Relaxed structures from a DFT study of these cases:
- an O vacancy with added 2 H near the interface of amorphous Al2O3 on amorphous In3GaZn2O8
- an O vacancy near the interface of amorphous Al2O3 on amorphous In3GaZn2O8

They can include metastable forms and reference structures, such as a clean host or a free molecule. Learned potentials proposed many of the starting structures, and made any amorphous part.

A periodic cell (Al52Ga10H2In30O157Zn20, charge +1, net moment 1 μB), relaxed in r2SCAN:
271
Lattice="11 0 0 0 11 0 0 0 26.1985" pbc="T T T"
O 0.376 10.206 0.192
O 7.563 9.525 0.266
In 8.283 3.533 0.393
In 2.549 3.843 0.532
O 5.61 7.204 0.636
Zn 6.883 0.265 0.811
Zn 3.58 0.496 0.77
O 9.288 5.243 0.89
Ga 5.747 5.299 1.052
In 3.537 7.588 1.05
O 1.389 7.877 1.138
In 9.434 9.262 1.093
O 6.017 3.229 1.204
In 0.123 6.187 1.276
O 3.858 5.311 1.365
Zn 0.03 2.568 1.573
O 3.307 9.816 1.715
O 9.177 2.322 1.823
O 3.395 2.168 1.946
Zn 1.369 9.8 1.955
O 1.081 4.113 2.132
O 9.409 7.616 2.413
O 5.928 0.191 2.498
O 0.873 0.935 2.554
Zn 8.516 5.8 2.591
O 6.594 5.664 2.742
O 8.927 10.623 2.654
In 5.421 2.188 2.901
O 3.926 7.404 3.134
Zn 3.924 5.381 3.323
Ga 2.388 1.609 3.423
Ga 10.421 0.212 3.534
O 0.599 6.661 3.498
In 4.313 9.598 3.547
Zn 8.861 2.716 3.664
O 0.314 9.543 3.682
O 9.498 4.534 3.875
In 0.717 4.638 4.116
Ga 10.2 7.852 4.087
O 7.165 1.994 4.176
O 4.822 3.844 4.161
O 6.154 8.966 4.175
In 7.333 10.691 4.199
O 3.607 0.499 4.274
Zn 2.296 7.296 4.277
H 5.68 4.193 4.508
In 6.379 6.949 4.46
O 1.896 2.831 4.701
O 10.143 1.442 4.884
O 2.644 5.445 4.862
O 8.491 7.075 4.986
O 2.973 8.835 5.267
Zn 1.181 9.501 5.483
O 8.85 9.902 5.566
O 6.919 4.654 5.716
In 8.957 5.141 5.839
O 10.875 7.963 5.866
O 6.318 0.29 6.044
Zn 4.279 0.448 6.1
Zn 0.684 2.536 6.157
In 6.724 2.451 6.207
In 3.263 3.968 6.167
O 0.093 4.673 6.154
O 5.173 6.748 6.165
O 4.557 2.358 6.546
In 9.738 0.32 6.759
In 8.877 8.207 6.916
Zn 0.443 6.408 7.026
O 0.721 10.599 6.998
In 3.953 8.13 7.098
H 9.521 2.855 7.212
Zn 5.919 5.341 7.283
O 10.268 2.284 7.468
O 1.969 2.859 7.642
O 9.424 6.235 7.625
O 4.274 10.19 7.617
O 1.81 7.615 7.832
O 7.105 8.53 7.947
In 6.46 10.581 8.039
O 4.179 4.629 8.057
Ga 0.894 9.266 8.266
O 8.443 0.333 8.409
In 3.907 2.448 8.641
In 7.705 2.684 8.844
O 10.144 8.891 8.762
O 5.875 1.53 8.922
O 6.8 4.802 8.962
In 0.4 2.962 9.232
O 4.384 7.886 9.209
Zn 8.653 5.477 9.259
O 9.431 3.731 9.76
Zn 2.295 7.373 9.807
O 1.83 9.486 9.838
In 3.965 9.997 9.845
O 3.233 0.971 9.946
In 6.553 8.003 9.906
O 10.897 1.094 10.062
In 4.812 5.134 10.057
O 6.108 10.055 10.18
In 9.174 0.015 10.344
O 1.883 3.69 10.411
O 8.5 7.067 10.422
Ga 10.147 7.919 10.377
Zn 1.51 0.288 10.634
O 0.535 6.785 10.63
O 4.601 3.159 10.669
Zn 5.871 1.551 10.909
O 7.895 1.647 10.865
O 3.209 6.225 11.084
O 5.993 6.409 11.214
O 9.855 9.415 11.53
Ga 3.012 2.675 11.589
In 9.117 2.954 11.929
In 1.437 5.245 11.893
O 3.724 9.479 11.994
Zn 7.83 6.362 12.188
O 2.03 1.233 12.261
In 4.477 7.415 12.328
O 10.823 3.922 12.431
O 7.89 4.507 12.634
O 5.255 1.179 12.687
O 6.228 8.52 12.714
Zn 5.488 10.29 12.806
O 2.896 3.99 12.878
O 9.968 1.306 13.219
Ga 9.909 8.902 13.327
O 8.683 7.515 13.529
Ga 0.79 1.387 13.573
In 2.437 9.426 13.635
O 0.612 8.323 13.727
O 0.895 5.603 14.039
O 3.365 7.491 14.015
Ga 5.872 1.987 14.202
Al 10.925 4.172 14.164
O 5.655 3.832 14.272
Al 7.483 4.175 14.319
O 7.695 2.362 14.42
Zn 3.824 4.422 14.405
In 7.114 8.488 14.603
O 1.286 10.912 14.559
O 0.875 2.809 14.732
O 6.345 10.454 14.67
O 9.396 9.886 14.83
O 9.406 4.459 15.03
Al 0.736 7.046 14.954
In 9.128 1.034 15.207
O 7.244 5.667 15.373
O 3.048 9.37 15.71
O 5.228 1.548 15.937
O 4.024 5.744 15.907
O 10.191 7.221 15.861
Al 3.617 7.619 15.86
O 5.596 7.664 15.95
Al 8.943 5.945 15.951
O 1.899 6.871 16.232
Al 6.13 0.045 16.297
O 2.978 3.5 16.277
Al 9.752 8.925 16.324
Al 1.797 10.501 16.259
Al 5.736 5.838 16.411
Al 1.194 2.614 16.5
O 8.062 8.438 16.632
O 10.351 2.04 16.698
Al 2.347 5.173 16.691
O 7.812 0.378 16.799
O 2.022 1.116 16.88
O 0.267 9.698 16.944
Al 4.514 2.848 16.96
O 0.615 4.299 17.024
O 5.703 4.165 17.245
Al 9.75 3.569 17.403
O 5.479 9.835 17.397
O 8.865 5.153 17.537
Al 6.513 8.265 17.497
O 8.013 2.876 17.831
O 3.834 7.749 17.859
O 6.592 6.402 17.979
Al 7.24 4.448 18.126
O 2.57 10.245 18.227
Al 7.892 1.22 18.351
O 2.523 5.299 18.442
Al 4.069 9.401 18.351
O 4.167 2.009 18.454
Al 2.505 1.118 18.717
Al 0.815 9.62 18.683
O 1.401 2.578 18.798
Al 2.685 6.962 18.94
Al 1.091 4.376 19.091
O 6.444 0.612 19.186
O 10.167 3.504 19.206
O 1.304 8 19.175
O 6.808 8.562 19.25
O 10.136 9.109 19.301
O 9.305 0.895 19.376
Al 10.86 1.863 19.539
O 0.024 5.757 19.484
O 0.77 0.222 19.559
Al 7.194 6.833 19.69
O 7.477 4.744 19.884
Al 10.643 7.451 19.927
Al 5.027 1.549 19.968
Al 9.409 5.059 19.976
O 8.902 6.827 20.029
O 4.515 9.38 20.141
Al 6.361 10.011 20.3
Al 9.457 10.373 20.285
O 3.311 0.884 20.423
O 3.425 6.806 20.532
O 1.845 4.327 20.884
O 5.916 6.421 20.867
O 5.856 2.854 20.959
O 7.949 10.238 21.093
O 0.421 1.934 21.276
Al 6.093 4.668 21.302
Al 4.815 7.798 21.275
O 5.525 0.373 21.408
Al 0.939 0.223 21.457
Al 3.761 10.475 21.512
Al 2.934 5.526 21.624
O 0.111 7.453 21.649
O 2.037 9.843 21.56
O 9.756 4.718 21.696
O 10.391 10.452 21.758
O 6.16 8.803 21.976
Al 1.377 3.119 22.078
O 4.356 4.621 22.206
Al 6.442 1.692 22.273
Al 1.674 8.184 22.393
Al 0.121 5.787 22.548
O 8.125 2.224 22.623
O 3.627 8.336 22.559
Al 7.546 9.578 22.677
O 7.14 4.841 22.819
O 1.903 6.353 22.785
Al 8.699 3.946 22.873
O 2.775 2.444 22.982
O 0.648 4.087 23.293
O 3.944 10.932 23.344
O 0.996 0.466 23.46
Al 4.147 3.431 23.498
O 8.978 8.922 23.51
Al 10.441 10.053 23.455
O 7.027 0.099 23.601
O 5.581 2.398 23.69
Al 2.63 0.923 23.894
O 0.726 8.848 23.866
O 10.065 5.941 23.984
O 5.02 6.487 24.093
Al 8.44 1.451 24.237
Al 6.553 5.771 24.236
Al 4.16 7.962 24.181
Al 5.394 10.835 24.37
O 9.238 3.429 24.523
Al 9.301 7.413 24.48
O 9.795 0.371 24.573
O 5.416 9.125 24.813
Al 10.926 4.136 24.884
O 7.59 7.105 24.854
Al 0.474 0.785 25.345
O 4.025 3.45 25.282
O 2.837 8.165 25.315
O 2.301 0.873 25.586
Al 5.689 2.647 25.614
O 6.561 4.603 25.578
Al 1.041 8.539 25.619
O 7.447 1.811 25.677
O 5.175 0.809 25.847
O 0.314 2.522 25.818
Al 6.581 8.231 25.82
O 1.052 5.112 25.874
O 10.277 7.878 25.877

A periodic cell (Al52Ga10H2In30O157Zn20, charge +2), relaxed in r2SCAN:
271
Lattice="11 0 0 0 11 0 0 0 26.1985" pbc="T T T"
O 7.519 9.463 0.228
O 0.354 10.179 0.17
In 8.288 3.496 0.322
In 2.541 3.692 0.598
Zn 3.586 0.401 0.739
O 5.591 7.114 0.651
Zn 6.867 0.214 0.802
O 9.244 5.183 0.976
In 9.396 9.259 1.039
Ga 5.702 5.203 1.06
In 3.513 7.507 1.062
O 5.974 3.172 1.205
O 1.368 7.879 1.16
In 10.97 6.312 1.268
O 3.804 5.232 1.379
Zn 10.982 2.427 1.552
O 3.307 9.728 1.68
O 9.131 2.284 1.775
O 3.416 2.048 1.886
Zn 1.364 9.817 1.933
O 9.363 7.571 2.347
O 5.907 0.133 2.477
O 1.32 3.496 2.488
O 0.866 0.77 2.552
Zn 8.447 5.713 2.648
O 8.839 10.587 2.566
O 6.529 5.6 2.765
In 5.341 2.114 2.895
O 3.91 7.323 3.153
Zn 3.82 5.294 3.329
Ga 2.253 1.782 3.361
Ga 10.341 0.12 3.464
O 0.521 6.482 3.475
In 4.234 9.629 3.532
Zn 8.774 2.69 3.597
O 0.21 9.437 3.612
O 9.435 4.477 3.942
Ga 10.148 7.76 4.021
O 3.602 0.581 4.208
O 7.076 2 4.154
O 4.739 3.786 4.16
Zn 2.232 7.186 4.232
O 6.051 9.014 4.244
In 7.287 10.701 4.162
In 0.614 4.431 4.256
In 6.252 6.986 4.351
H 5.601 4.16 4.454
O 9.98 1.425 4.685
O 2.527 5.323 4.866
O 8.406 7.072 4.901
O 1.81 2.593 4.991
O 2.854 8.815 5.16
Zn 1.064 9.434 5.399
O 8.867 9.96 5.479
O 6.867 4.649 5.747
O 10.796 7.945 5.802
In 8.878 5.186 5.875
Zn 4.337 0.469 6.01
O 4.981 6.753 5.989
O 6.377 0.333 6.058
In 6.687 2.509 6.187
In 3.196 3.904 6.214
O 10.979 4.727 6.259
In 9.608 0.551 6.564
Zn 1.331 1.542 6.554
O 4.58 2.348 6.56
H 10.599 3.23 6.791
In 8.841 8.277 6.804
O 0.684 10.694 6.862
In 3.883 8.187 6.991
Zn 0.354 6.467 7.062
Zn 5.8 5.474 7.179
O 10.513 2.372 7.31
O 4.246 10.217 7.527
O 9.352 6.346 7.617
O 1.72 7.729 7.75
O 7.05 8.558 7.734
O 2.13 2.745 7.795
O 4.184 4.618 8.028
In 6.463 10.568 8.026
Ga 0.86 9.384 8.242
O 8.524 0.362 8.335
In 4.07 2.442 8.682
In 7.986 2.479 8.704
O 10.123 9.01 8.762
O 6.016 1.538 8.944
O 6.63 5.646 8.884
O 4.295 7.838 9.066
In 0.429 3.002 9.221
Zn 8.593 5.481 9.221
In 6.538 7.763 9.632
O 9.415 3.76 9.684
Zn 2.271 7.446 9.742
O 1.86 9.563 9.763
In 4.027 9.945 9.829
O 0.009 1.061 9.901
O 3.405 0.943 9.967
In 4.729 5.26 10.033
O 6.143 9.85 10.046
Ga 10.132 7.927 10.337
In 9.314 10.962 10.274
O 1.902 3.766 10.395
O 8.51 7.078 10.409
O 0.53 6.8 10.515
Zn 1.641 0.37 10.605
O 4.658 3.251 10.65
O 8.026 1.582 10.81
Zn 5.974 1.651 10.915
O 3.171 6.338 11.067
O 5.941 6.452 11.29
O 9.917 9.41 11.517
Ga 3.058 2.788 11.591
In 1.427 5.318 11.86
In 9.09 2.944 11.971
O 3.715 9.51 11.979
O 2.062 1.343 12.225
Zn 7.782 6.427 12.179
O 10.823 3.934 12.359
In 4.487 7.464 12.368
O 7.861 4.531 12.571
O 5.322 1.223 12.65
O 6.197 8.583 12.805
Zn 5.493 10.338 12.821
O 2.935 4.108 12.853
O 10.005 1.312 13.199
Ga 9.911 8.915 13.319
Ga 0.821 1.429 13.548
O 8.673 7.55 13.517
In 2.448 9.444 13.644
O 0.619 8.364 13.731
O 0.86 5.658 13.967
O 3.343 7.509 14.03
Al 10.919 4.211 14.092
Ga 5.911 1.985 14.212
O 5.669 3.831 14.271
Al 7.484 4.215 14.274
O 7.737 2.39 14.35
Zn 3.856 4.465 14.407
O 1.338 10.97 14.545
In 7.132 8.554 14.632
O 0.89 2.87 14.687
O 6.372 10.548 14.68
O 9.404 9.909 14.822
O 9.396 4.508 14.926
Al 0.741 7.069 14.94
In 9.133 1.051 15.192
O 7.242 5.698 15.345
O 3.048 9.39 15.721
O 10.19 7.244 15.843
O 5.246 1.584 15.945
O 4.04 5.769 15.921
Al 8.953 5.951 15.904
Al 3.619 7.636 15.873
O 5.604 7.695 15.967
O 1.895 6.864 16.223
Al 6.141 0.083 16.324
O 2.988 3.523 16.259
Al 9.763 8.947 16.32
Al 1.806 10.536 16.263
Al 1.188 2.645 16.448
Al 5.758 5.868 16.411
O 8.068 8.492 16.641
O 10.354 2.078 16.656
Al 2.358 5.184 16.706
O 7.829 0.41 16.805
O 2.005 1.157 16.886
O 0.275 9.726 16.938
Al 4.529 2.886 16.953
O 0.626 4.298 17.046
O 5.723 4.194 17.243
Al 9.764 3.573 17.44
O 5.484 9.859 17.408
O 8.877 5.149 17.482
Al 6.526 8.287 17.506
O 8.027 2.888 17.857
O 3.825 7.767 17.863
O 6.626 6.421 17.979
Al 7.265 4.471 18.119
O 2.568 10.276 18.22
Al 4.064 9.421 18.348
Al 7.907 1.233 18.364
O 4.175 2.039 18.441
O 2.526 5.305 18.458
Al 2.512 1.15 18.714
Al 0.816 9.633 18.681
O 1.408 2.586 18.865
Al 2.685 6.971 18.946
Al 1.093 4.38 19.108
O 6.453 0.617 19.187
O 10.167 3.509 19.239
O 1.308 8.012 19.178
O 6.817 8.57 19.259
O 10.135 9.103 19.291
O 9.311 0.901 19.394
O 0.017 5.757 19.495
O 0.765 0.219 19.586
Al 10.869 1.869 19.581
Al 7.211 6.841 19.698
Al 5.037 1.559 19.943
O 7.503 4.758 19.885
Al 10.654 7.454 19.94
Al 9.421 5.059 20.045
O 8.911 6.832 20.091
O 4.517 9.389 20.142
Al 6.367 10.019 20.3
Al 9.462 10.366 20.279
O 3.338 0.892 20.402
O 3.423 6.803 20.535
O 5.872 2.869 20.929
O 1.814 4.345 20.923
O 5.918 6.42 20.863
O 7.957 10.222 21.099
O 0.406 1.926 21.322
Al 6.101 4.674 21.292
Al 4.81 7.796 21.266
O 5.542 0.386 21.415
Al 0.931 0.21 21.474
Al 3.77 10.495 21.496
Al 2.946 5.52 21.633
O 2.056 9.849 21.573
O 0.155 7.43 21.657
O 9.779 4.688 21.764
O 10.394 10.415 21.758
O 6.151 8.787 21.972
Al 1.375 3.113 22.11
Al 6.412 1.737 22.245
O 4.359 4.597 22.2
Al 1.704 8.174 22.397
Al 0.179 5.771 22.583
O 3.632 8.3 22.571
O 8.11 2.155 22.691
Al 7.559 9.505 22.656
O 7.149 4.793 22.811
O 1.946 6.346 22.822
Al 8.7 3.877 22.908
O 2.784 2.405 22.968
O 3.945 10.9 23.333
O 0.724 4.085 23.373
Al 10.446 9.994 23.443
O 0.988 0.445 23.468
Al 4.131 3.417 23.505
O 8.99 8.854 23.487
O 7.027 10.968 23.648
O 5.572 2.386 23.684
Al 2.634 0.892 23.889
O 0.745 8.829 23.872
O 10.203 5.97 24.056
O 5.016 6.409 24.113
Al 8.317 1.206 24.223
Al 6.553 5.7 24.237
Al 4.128 7.865 24.185
Al 5.373 10.732 24.368
Al 9.302 7.373 24.475
O 9.773 0.29 24.566
O 9.256 3.551 24.567
O 5.364 9.034 24.832
Al 10.939 4.148 24.935
O 7.594 7.036 24.852
Al 0.465 0.744 25.312
O 3.996 3.397 25.289
O 2.812 8.065 25.329
O 2.296 0.82 25.58
Al 5.666 2.594 25.608
O 6.54 4.534 25.578
Al 1.046 8.526 25.622
O 7.434 1.751 25.661
O 5.171 0.744 25.82
O 0.307 2.466 25.818
Al 6.548 8.143 25.815
O 10.262 7.862 25.884
O 0.979 4.984 26.153

A periodic cell (Al52Ga10H2In30O157Zn20, charge +2), relaxed in r2SCAN:
271
Lattice="11 0 0 0 11 0 0 0 26.1985" pbc="T T T"
O 7.551 9.446 0.228
O 0.355 10.166 0.205
In 8.305 3.486 0.338
In 2.595 3.698 0.626
Zn 3.58 0.335 0.72
O 5.602 7.118 0.653
Zn 6.869 0.176 0.78
O 9.226 5.183 1.029
Ga 5.734 5.217 1.063
In 3.519 7.485 1.103
In 9.413 9.244 1.079
O 6.018 3.164 1.172
O 1.37 7.865 1.184
In 10.966 6.303 1.283
O 3.848 5.229 1.406
Zn 0.052 2.404 1.554
O 3.33 9.687 1.721
O 3.415 1.98 1.806
O 9.195 2.288 1.78
Zn 1.389 9.825 1.967
O 9.386 7.561 2.39
O 5.93 0.047 2.481
O 1.374 3.503 2.498
O 0.908 0.79 2.586
O 8.86 10.574 2.61
Zn 8.429 5.723 2.693
In 5.392 2.042 2.785
O 6.506 5.594 2.804
O 3.923 7.294 3.2
Ga 2.333 1.847 3.378
Zn 3.971 5.276 3.396
Ga 10.374 0.15 3.469
O 0.547 6.499 3.52
Zn 8.816 2.702 3.595
O 0.223 9.454 3.646
In 4.271 9.593 3.58
O 4.416 3.482 3.924
O 9.476 4.486 4
O 7.099 2.005 4.083
Ga 10.177 7.774 4.069
O 3.567 0.552 4.223
In 7.289 10.668 4.188
In 0.663 4.455 4.251
Zn 2.261 7.197 4.268
O 6.077 8.945 4.324
In 6.306 6.886 4.526
O 9.98 1.426 4.707
H 4.472 3.213 4.867
O 2.601 5.365 4.911
O 1.774 2.63 5.018
O 8.478 7.107 4.968
O 2.887 8.818 5.217
Zn 1.104 9.478 5.414
O 8.8 9.997 5.595
O 6.896 4.836 5.752
In 8.948 5.208 5.923
O 10.825 8.008 5.859
O 6.313 0.425 6.021
Zn 4.311 0.625 6.004
In 6.718 2.631 6.064
O 5.065 6.809 6.225
O 0.124 4.793 6.308
O 4.537 2.603 6.429
Zn 1.303 1.544 6.523
In 2.895 4.09 6.466
In 9.562 0.629 6.601
H 10.639 3.27 6.8
In 8.844 8.315 6.882
O 0.668 10.727 6.88
Zn 0.392 6.551 7.097
In 3.924 8.287 7.067
O 10.524 2.423 7.315
Zn 5.814 5.393 7.306
O 4.233 10.355 7.556
O 9.375 6.37 7.663
O 2.097 2.702 7.849
O 1.773 7.784 7.814
O 7.088 8.645 7.933
In 6.451 10.685 7.989
O 4.088 4.711 8.149
O 8.453 0.506 8.349
Ga 0.861 9.433 8.254
In 4.051 2.501 8.678
In 7.8 2.741 8.726
O 10.122 9.042 8.753
O 5.948 1.631 8.877
O 6.764 4.832 8.939
O 4.36 8.039 9.179
In 0.369 3.007 9.257
Zn 8.594 5.542 9.264
O 9.417 3.792 9.713
Zn 2.304 7.5 9.786
O 1.833 9.614 9.796
O 10.945 1.08 9.933
In 6.546 8.109 9.891
In 3.984 10.089 9.851
O 3.313 1.05 10.007
In 4.816 5.183 10.114
O 6.132 10.168 10.135
In 9.207 0.054 10.271
Ga 10.14 7.996 10.342
O 1.873 3.762 10.403
O 8.488 7.157 10.394
O 0.537 6.868 10.558
Zn 1.553 0.381 10.65
O 4.648 3.212 10.698
O 7.944 1.674 10.82
Zn 5.945 1.596 10.902
O 3.205 6.326 11.054
O 5.992 6.512 11.176
O 9.857 9.481 11.504
Ga 3.025 2.747 11.582
In 1.432 5.321 11.851
In 9.072 2.991 11.952
O 3.711 9.541 11.989
Zn 7.832 6.436 12.165
O 2.023 1.323 12.261
In 4.473 7.487 12.326
O 10.804 3.966 12.359
O 7.834 4.569 12.569
O 5.279 1.234 12.669
O 6.224 8.589 12.693
O 2.92 4.091 12.84
Zn 5.477 10.351 12.836
O 9.97 1.346 13.202
Ga 9.906 8.971 13.308
O 8.678 7.586 13.492
Ga 0.783 1.433 13.575
In 2.437 9.469 13.646
O 0.609 8.381 13.704
O 0.868 5.67 13.961
O 3.366 7.529 14.011
Al 10.914 4.23 14.091
Ga 5.871 2.05 14.19
O 5.649 3.89 14.262
Al 7.477 4.246 14.275
O 7.703 2.422 14.354
Zn 3.816 4.485 14.4
In 7.107 8.517 14.598
O 1.3 10.969 14.561
O 0.875 2.886 14.693
O 6.335 10.48 14.671
O 9.401 9.939 14.819
O 9.383 4.535 14.91
Al 0.728 7.088 14.922
In 9.107 1.081 15.189
O 7.239 5.733 15.337
O 3.035 9.397 15.713
O 10.181 7.26 15.827
O 5.231 1.589 15.915
O 4.026 5.78 15.918
Al 8.949 5.967 15.91
Al 3.61 7.644 15.865
O 5.594 7.7 15.952
O 1.885 6.879 16.203
Al 6.119 0.077 16.296
O 2.978 3.535 16.257
Al 9.751 8.963 16.309
Al 1.794 10.539 16.271
Al 5.747 5.872 16.405
Al 1.181 2.655 16.454
O 8.059 8.492 16.62
O 10.342 2.088 16.655
Al 2.342 5.198 16.703
O 7.802 0.423 16.782
O 2.003 1.165 16.881
Al 4.521 2.889 16.942
O 0.265 9.727 16.942
O 0.615 4.31 17.044
O 5.723 4.195 17.225
Al 9.759 3.578 17.45
O 5.474 9.863 17.4
O 8.869 5.152 17.476
Al 6.522 8.295 17.496
O 8.021 2.891 17.858
O 3.819 7.771 17.858
O 6.615 6.425 17.972
Al 7.258 4.474 18.116
O 2.564 10.278 18.21
Al 4.061 9.424 18.349
Al 7.899 1.231 18.351
O 4.179 2.042 18.431
O 2.518 5.315 18.454
Al 2.512 1.154 18.708
Al 0.812 9.631 18.682
O 1.403 2.59 18.852
Al 2.689 6.976 18.953
Al 1.093 4.384 19.116
O 6.453 0.613 19.179
O 10.163 3.51 19.243
O 1.31 8.013 19.18
O 6.819 8.573 19.249
O 10.134 9.099 19.291
O 9.309 0.896 19.376
O 0.013 5.758 19.502
O 0.765 0.22 19.582
Al 10.866 1.868 19.577
Al 7.209 6.845 19.695
Al 5.044 1.562 19.937
O 7.502 4.765 19.88
Al 10.655 7.455 19.949
Al 9.418 5.061 20.057
O 8.909 6.834 20.097
O 4.516 9.386 20.142
Al 6.367 10.018 20.299
Al 9.461 10.366 20.273
O 3.344 0.895 20.39
O 3.426 6.801 20.541
O 5.886 2.868 20.925
O 1.822 4.338 20.921
O 5.92 6.421 20.865
O 7.958 10.222 21.094
O 0.408 1.927 21.314
Al 6.108 4.674 21.297
Al 4.81 7.793 21.28
O 5.549 0.389 21.407
Al 0.929 0.208 21.475
Al 3.774 10.501 21.486
Al 2.949 5.515 21.638
O 2.063 9.848 21.57
O 0.162 7.433 21.663
O 9.786 4.684 21.77
O 10.394 10.408 21.75
O 6.153 8.791 21.966
Al 1.379 3.107 22.11
Al 6.43 1.733 22.241
O 4.365 4.588 22.198
Al 1.712 8.171 22.407
Al 0.18 5.771 22.597
O 3.632 8.29 22.586
O 8.126 2.155 22.699
Al 7.568 9.498 22.652
O 7.16 4.79 22.813
O 1.948 6.339 22.826
Al 8.716 3.88 22.928
O 2.79 2.396 22.966
O 3.959 10.895 23.316
O 0.986 0.443 23.442
O 0.733 4.079 23.376
Al 10.452 9.981 23.436
Al 4.139 3.406 23.503
O 8.998 8.846 23.48
O 7.038 10.962 23.641
O 5.584 2.377 23.677
Al 2.635 0.871 23.87
O 0.758 8.83 23.889
O 10.196 5.973 24.053
O 5.024 6.406 24.105
Al 8.335 1.194 24.224
Al 6.562 5.703 24.237
Al 4.13 7.857 24.204
Al 5.381 10.726 24.357
Al 9.308 7.375 24.485
O 9.787 0.27 24.566
O 9.28 3.541 24.585
O 7.598 7.041 24.849
O 5.374 9.032 24.834
Al 10.976 4.094 24.952
Al 0.478 0.708 25.315
O 4.014 3.39 25.283
O 2.82 8.049 25.356
O 2.304 0.731 25.551
Al 5.685 2.585 25.594
O 6.565 4.543 25.576
Al 1.055 8.516 25.646
O 7.455 1.738 25.661
O 5.187 0.728 25.818
O 0.342 2.429 25.811
Al 6.558 8.142 25.819
O 10.267 7.853 25.9
O 0.98 4.952 26.181
